Relaxed crystal structures

BaRh2H7 (Cmmm), relaxed in r2SCAN:
{"group": "Cmmm", "cell": {"a": 5.314, "b": 9.675, "c": 3.649}, "sites": [["Ba", "2a", 0, 0, 0], ["Rh", "4j", 0, 0.3174, 0.5], ["H", "2c", 0.5, 0, 0.5], ["H", "4i", 0, 0.3218, 0], ["H", "8q", 0.1812, 0.1633, 0.5]]}

BaRhH8 (Fm-3m), relaxed in r2SCAN:
{"group": "Fm-3m", "cell": {"a": 7.096}, "sites": [["Ba", "4a", 0, 0, 0], ["Rh", "4b", 0.5, 0.5, 0.5], ["H", "32f", 0.3645, 0.3645, 0.3645]]}

Ba2PtH6 (Fm-3m), relaxed in r2SCAN:
{"group": "Fm-3m", "cell": {"a": 8.127}, "sites": [["Ba", "8c", 0.25, 0.25, 0.25], ["Pt", "4a", 0, 0, 0], ["H", "24e", 0.2121, 0, 0]]}

Ba2CuH6 (Fm-3m), relaxed in r2SCAN:
{"group": "Fm-3m", "cell": {"a": 7.891}, "sites": [["Ba", "8c", 0.25, 0.25, 0.25], ["Cu", "4a", 0, 0, 0], ["H", "24e", 0.2179, 0, 0]]}

Ba2AgH6 (Fm-3m), relaxed in r2SCAN:
{"group": "Fm-3m", "cell": {"a": 8.103}, "sites": [["Ba", "8c", 0.25, 0.25, 0.25], ["Ag", "4a", 0, 0, 0], ["H", "24e", 0.2333, 0, 0]]}

BaPdH3 (I4/mcm), relaxed in PBEsol:
{"group": "I4/mcm", "cell": {"a": 5.714, "c": 7.621}, "sites": [["Ba", "4a", 0, 0, 0.25], ["Pd", "4d", 0, 0.5, 0], ["H", "4b", 0, 0.5, 0.25], ["H", "8h", 0.2182, 0.7182, 0]]}

BaRu2H7 (Cmmm), relaxed in r2SCAN:
{"group": "Cmmm", "cell": {"a": 5.394, "b": 9.652, "c": 3.608}, "sites": [["Ba", "2a", 0, 0, 0], ["Ru", "4j", 0, 0.3153, 0.5], ["H", "2c", 0.5, 0, 0.5], ["H", "4i", 0, 0.3243, 0], ["H", "8q", 0.1861, 0.1584, 0.5]]}

BaPdH3 (P4/mbm), relaxed in PBEsol:
{"group": "P4/mbm", "cell": {"a": 5.721, "c": 3.805}, "sites": [["Ba", "2b", 0, 0, 0.5], ["Pd", "2d", 0, 0.5, 0], ["H", "2c", 0, 0.5, 0.5], ["H", "4g", 0.217, 0.717, 0]]}

BaPtH3 (I4/mcm), relaxed in PBEsol:
{"group": "I4/mcm", "cell": {"a": 5.812, "c": 7.581}, "sites": [["Ba", "4a", 0, 0, 0.25], ["Pt", "4d", 0, 0.5, 0], ["H", "4b", 0, 0.5, 0.25], ["H", "8h", 0.2065, 0.7065, 0]]}

BaPdH3 (Cmcm), relaxed in r2SCAN:
{"group": "Cmcm", "cell": {"a": 4.155, "b": 13.089, "c": 5.336}, "sites": [["Ba", "4c", 0, 0.1379, 0.25], ["Pd", "4c", 0, 0.4284, 0.25], ["H", "4c", 0, 0.9324, 0.25], ["H", "8f", 0, 0.3373, 0.4664]]}

BaIr2H7 (Cmmm), relaxed in PBEsol:
{"group": "Cmmm", "cell": {"a": 5.301, "b": 9.618, "c": 3.662}, "sites": [["Ba", "2a", 0, 0, 0], ["Ir", "4j", 0, 0.3168, 0.5], ["H", "2c", 0.5, 0, 0.5], ["H", "4i", 0, 0.3221, 0], ["H", "8q", 0.1807, 0.1575, 0.5]]}

BaPd2H4 (I4/mmm), relaxed in PBEsol:
{"group": "I4/mmm", "cell": {"a": 3.52, "c": 12.806}, "sites": [["Ba", "2a", 0, 0, 0], ["Pd", "4e", 0, 0, 0.3131], ["H", "8g", 0, 0.5, 0.1587]]}
